Relaxed crystal structures

NaMgZnAlS4 (I-4), relaxed in r2SCAN:
{"group": "I-4", "cell": {"a": 5.854, "c": 10.205}, "sites": [["Mg", "2a", 0, 0, 0], ["Na", "2c", 0, 0.5, 0.25], ["Zn", "2b", 0, 0, 0.5], ["Al", "2d", 0, 0.5, 0.75], ["S", "8g", 0.272, 0.212, 0.3797]]}

NaMgZnAlS4 (I-4), relaxed in PBE0:
{"group": "I-4", "cell": {"a": 5.857, "c": 10.262}, "sites": [["Mg", "2a", 0, 0, 0], ["Na", "2c", 0, 0.5, 0.25], ["Zn", "2b", 0, 0, 0.5], ["Al", "2d", 0, 0.5, 0.75], ["S", "8g", 0.2738, 0.212, 0.3795]]}

Na3Zn2Al3S8 (P-4), relaxed in r2SCAN:
{"group": "P-4", "cell": {"a": 5.933, "c": 9.932}, "sites": [["Zn", "1a", 0, 0, 0], ["Zn", "1c", 0.5, 0.5, 0], ["Na", "2g", 0, 0.5, 0.2429], ["Al", "2g", 0, 0.5, 0.7547], ["Na", "1d", 0.5, 0.5, 0.5], ["Al", "1b", 0, 0, 0.5], ["S", "4h", 0.2849, 0.223, 0.1137], ["S", "4h", 0.2532, 0.8079, 0.3742]]}

Na3Mg2Zn2Al3S10 (I-42d), relaxed in r2SCAN:
{"group": "I-42d", "cell": {"a": 5.936, "c": 49.862}, "sites": [["Na", "4a", 0, 0, 0], ["Al", "4b", 0, 0, 0.5], ["Al", "8c", 0, 0, 0.1], ["Mg", "8c", 0, 0, 0.1992], ["Zn", "8c", 0, 0, 0.2992], ["Na", "8c", 0, 0, 0.4017], ["S", "16e", 0.2866, 0.2755, 0.0261], ["S", "16e", 0.2303, 0.7953, 0.0737], ["S", "8d", 0.1968, 0.25, 0.125]]}

NaMgZnAlS4 (P-42c), relaxed in r2SCAN:
{"group": "P-42c", "cell": {"a": 5.842, "c": 10.249}, "sites": [["Zn", "2e", 0, 0, 0], ["Mg", "2f", 0.5, 0.5, 0], ["Al", "2b", 0.5, 0, 0.25], ["Na", "2d", 0, 0.5, 0.25], ["S", "8n", 0.2739, 0.214, 0.1201]]}

NaCdZnAlS4 (I-4), relaxed in r2SCAN:
{"group": "I-4", "cell": {"a": 5.91, "c": 10.276}, "sites": [["Cd", "2a", 0, 0, 0], ["Na", "2c", 0, 0.5, 0.25], ["Zn", "2b", 0, 0, 0.5], ["Al", "2d", 0, 0.5, 0.75], ["S", "8g", 0.265, 0.2049, 0.376]]}

NaMgZnAlS4 (I-4), relaxed in r2SCAN:
{"group": "I-4", "cell": {"a": 5.67, "c": 10.918}, "sites": [["Na", "2a", 0, 0, 0], ["Mg", "2c", 0, 0.5, 0.25], ["Zn", "2b", 0, 0, 0.5], ["Al", "2d", 0, 0.5, 0.75], ["S", "8g", 0.2428, 0.2112, 0.3656]]}

Na4Mg3CdZn4Al4S16 (I-4), relaxed in r2SCAN:
{"group": "I-4", "cell": {"a": 8.302, "c": 20.437}, "sites": [["Cd", "2a", 0, 0, 0], ["Mg", "2b", 0, 0, 0.5], ["Mg", "2c", 0, 0.5, 0.25], ["Mg", "2d", 0, 0.5, 0.75], ["Zn", "4e", 0, 0, 0.2491], ["Zn", "4f", 0, 0.5, 0], ["Na", "8g", 0.2533, 0.2501, 0.126], ["Al", "8g", 0.2509, 0.7487, 0.1257], ["S", "8g", 0.2647, 0.0281, 0.9368], ["S", "8g", 0.258, 0.0314, 0.4401], ["S", "8g", 0.2593, 0.5299, 0.1908], ["S", "8g", 0.7573, 0.0306, 0.1897]]}

Na3LiZn2Si2S8 (P-4), relaxed in r2SCAN:
{"group": "P-4", "cell": {"a": 6.074, "c": 9.454}, "sites": [["Li", "1a", 0, 0, 0], ["Si", "1c", 0.5, 0.5, 0], ["Na", "2g", 0, 0.5, 0.2436], ["Zn", "2g", 0, 0.5, 0.7514], ["Na", "1d", 0.5, 0.5, 0.5], ["Si", "1b", 0, 0, 0.5], ["S", "4h", 0.3123, 0.2611, 0.1145], ["S", "4h", 0.2309, 0.8165, 0.3782]]}

Na5Mg6Zn4Al5S20 (I-4), relaxed in r2SCAN:
{"group": "I-4", "cell": {"a": 5.875, "c": 51.043}, "sites": [["Mg", "2a", 0, 0, 0], ["Mg", "2b", 0, 0, 0.5], ["Zn", "4e", 0, 0, 0.1008], ["Mg", "4e", 0, 0, 0.2003], ["Zn", "4e", 0, 0, 0.2996], ["Mg", "4e", 0, 0, 0.3987], ["Na", "2c", 0, 0.5, 0.25], ["Al", "2d", 0, 0.5, 0.75], ["Na", "4f", 0, 0.5, 0.0517], ["Al", "4f", 0, 0.5, 0.1507], ["Al", "4f", 0, 0.5, 0.5512], ["Na", "4f", 0, 0.5, 0.6507], ["S", "8g", 0.7186, 0.2205, 0.0254], ["S", "8g", 0.2744, 0.213, 0.0772], ["S", "8g", 0.211, 0.7285, 0.1249], ["S", "8g", 0.2281, 0.2883, 0.1765], ["S", "8g", 0.7119, 0.2277, 0.2242]]}

Na5Mg6Zn4Al5S20 (Pc), relaxed in r2SCAN:
{"group": "Pn", "cell": {"a": 8.258, "b": 33.611, "c": 6.407, "beta": 89.93}, "sites": [["Na", "2a", 0.0036, 0.1664, -0.0013], ["Na", "2a", 0, 0.3652, 0], ["Na", "2a", -0.0025, 0.5701, -0.0017], ["Na", "2a", 0.0038, 0.7684, -0.0014], ["Na", "2a", 0.0033, 0.9676, -0.0012], ["Al", "2a", 0.5004, 0.1625, 0.0102], ["Al", "2a", 0.5019, 0.3613, 0.0099], ["Al", "2a", 0.4934, 0.5651, 0.0148], ["Al", "2a", 0.5011, 0.7647, 0.01], ["Al", "2a", 0.5006, 0.9636, 0.0102], ["Zn", "2a", 0.2534, 0.0652, 0.0093], ["Zn", "2a", 0.2535, 0.2644, 0.0092], ["Mg", "2a", 0.2482, 0.4652, 0.0111], ["Zn", "2a", 0.2546, 0.6672, 0.0086], ["Zn", "2a", 0.2534, 0.8663, 0.0092], ["Mg", "2a", 0.747, 0.0665, 0.0062], ["Mg", "2a", 0.7475, 0.2649, 0.006], ["Mg", "2a", 0.7398, 0.4657, 0.01], ["Mg", "2a", 0.7469, 0.6685, 0.007], ["Mg", "2a", 0.7473, 0.8676, 0.0062], ["S", "2a", 0.9932, 0.1696, 0.4268], ["S", "2a", 0.9937, 0.3692, 0.4284], ["S", "2a", 0.9942, 0.5732, 0.4271], ["S", "2a", 0.9927, 0.7718, 0.4268], ["S", "2a", 0.993, 0.9707, 0.427], ["S", "2a", 0.508, 0.1554, 0.3607], ["S", "2a", 0.5082, 0.354, 0.3604], ["S", "2a", 0.4938, 0.5587, 0.3645], ["S", "2a", 0.5086, 0.7576, 0.3605], ["S", "2a", 0.5078, 0.9564, 0.3606], ["S", "2a", 0.223, 0.0646, 0.3733], ["S", "2a", 0.2232, 0.2637, 0.3734], ["S", "2a", 0.2165, 0.4651, 0.3911], ["S", "2a", 0.2224, 0.6675, 0.3722], ["S", "2a", 0.223, 0.8657, 0.3733], ["S", "2a", 0.7807, 0.0682, 0.3876], ["S", "2a", 0.7816, 0.2671, 0.3872], ["S", "2a", 0.7739, 0.4662, 0.3898], ["S", "2a", 0.7799, 0.67, 0.3886], ["S", "2a", 0.7808, 0.8693, 0.3876]]}

Na5Mg6Zn4Al5S20 (Cm), relaxed in r2SCAN:
{"group": "Cm", "cell": {"a": 6.556, "b": 18.87, "c": 12.947, "beta": 90.2}, "sites": [["Na", "2a", 0, 0, 0], ["Na", "4b", 0.0001, 0.2017, 0.9959], ["Na", "4b", 0.4924, 0.1008, 0.9967], ["Mg", "2a", 0.0093, 0, 0.4985], ["Mg", "2a", 0.3245, 0, 0.7722], ["Mg", "4b", 0.002, 0.1999, 0.5046], ["Mg", "4b", 0.4893, 0.0996, 0.5022], ["Zn", "4b", 0.1651, 0.0975, 0.2312], ["Zn", "4b", 0.3319, 0.2021, 0.7704], ["Al", "2a", 0.6553, 0, 0.2283], ["Al", "4b", 0.1678, 0.3007, 0.23], ["Al", "4b", 0.3344, 0.3984, 0.7747], ["S", "2a", 0.3342, 0, 0.5979], ["S", "2a", 0.3375, 0, 0.1453], ["S", "2a", 0.6662, 0, 0.3923], ["S", "2a", 0.6815, 0, 0.8519], ["S", "4b", 0.1511, 0.1035, 0.8568], ["S", "4b", 0.1607, 0.1021, 0.3971], ["S", "4b", 0.1661, 0.3013, 0.3938], ["S", "4b", 0.1686, 0.3047, 0.854], ["S", "4b", 0.3158, 0.401, 0.1497], ["S", "4b", 0.3311, 0.4011, 0.6092], ["S", "4b", 0.3341, 0.2009, 0.6024], ["S", "4b", 0.342, 0.2058, 0.1508]]}
